Relaxed structures: Pm-3m BaZrO3(110) on Fm-3m PbS(110)

1 cell of BaZrO3(110) on 1 of PbS(110), with [001] along [1-10]; the film is strained by +0.2% and +0.2% in the plane and +0.0% along its normal. The learned potential PET-MAD placed the film on the substrate, for up to three pairs of terminations. DFT then relaxed up to 6 Å on each side of the interface, with the rest of the substrate held and the rest of the film rigid, and the same atoms of each slab alone.

The interface (7 Ba, 21 O, 11 Pb, 11 S and 7 Zr atoms), relaxed in r2SCAN+rVV10:
57
Lattice="4.2033 0 0 0 5.9444 0 0 0 56" pbc="T T F"
Pb 0.002 0.223 6.644
S 4.201 2.885 6.719
S 2.102 0.034 8.493
Pb 2.099 3.016 8.562
Pb 4.202 0.081 10.864
S 0.002 2.871 10.892
S 2.102 0 12.887
Pb 2.102 2.972 12.887
Pb 0 0 14.989
S 0 2.972 14.989
S 2.102 0 17.09
Pb 2.102 2.972 17.09
Pb 0 0 19.192
S 0 2.972 19.192
S 2.102 0 21.294
Pb 2.102 2.972 21.294
Pb 4.149 0.007 23.397
S 4.025 2.954 23.512
S 2.202 5.934 25.419
Pb 2.027 2.99 25.607
Pb 4.044 0.161 27.519
S 3.356 2.715 28.094
O 2.882 5.627 29.377
Ba 0.862 4.272 30.47
Zr 2.923 1.292 30.58
O 0.845 1.444 30.649
O 2.939 3.04 31.848
O 2.953 0.062 32.162
Ba 0.841 1.373 33.507
O 0.844 4.348 33.481
Zr 2.946 4.35 33.477
O 2.945 2.872 34.963
O 2.945 5.844 34.963
O 0.843 1.386 36.446
Zr 2.945 1.386 36.446
Ba 0.843 4.358 36.446
O 2.945 2.872 37.928
O 2.945 5.844 37.928
Ba 0.843 1.386 39.411
O 0.843 4.358 39.411
Zr 2.945 4.358 39.411
O 2.945 2.872 40.894
O 2.945 5.844 40.894
O 0.843 1.386 42.377
Zr 2.945 1.386 42.377
Ba 0.843 4.358 42.377
O 2.945 2.872 43.859
O 2.945 5.844 43.859
Ba 0.845 1.384 45.308
Zr 2.945 4.324 45.356
O 0.844 4.368 45.354
O 2.948 0.095 46.632
O 2.943 3.025 46.966
Zr 2.945 1.16 48.281
O 0.845 1.548 48.406
Ba 0.841 4.304 48.358
O 2.944 5.507 49.347

The strained slab of Pm-3m BaZrO3(110) alone (7 Ba, 21 O and 7 Zr atoms), relaxed in r2SCAN+rVV10:
35
Lattice="4.2033 0 0 0 5.9444 0 0 0 33.6" pbc="T T F"
O 2.941 5.524 6.869
O 0.84 1.551 7.819
Ba 0.839 4.31 7.843
Zr 2.941 1.17 7.941
O 2.941 3.031 9.243
O 2.941 0.098 9.587
Ba 0.84 1.379 10.909
Zr 2.942 4.325 10.855
O 0.839 4.369 10.861
O 2.941 2.871 12.352
O 2.941 5.843 12.352
O 0.839 1.385 13.835
Zr 2.941 1.385 13.835
Ba 0.839 4.357 13.835
O 2.941 2.871 15.318
O 2.941 5.843 15.318
Ba 0.839 1.385 16.801
O 0.839 4.357 16.801
Zr 2.941 4.357 16.801
O 2.941 2.871 18.284
O 2.941 5.843 18.284
O 0.839 1.385 19.766
Zr 2.941 1.385 19.766
Ba 0.839 4.357 19.766
O 2.941 2.871 21.249
O 2.941 5.843 21.249
Ba 0.841 1.383 22.698
Zr 2.941 4.323 22.746
O 0.84 4.367 22.744
O 2.944 0.094 24.022
O 2.939 3.024 24.355
Zr 2.941 1.159 25.67
Ba 0.837 4.303 25.748
O 0.841 1.547 25.796
O 2.94 5.506 26.736
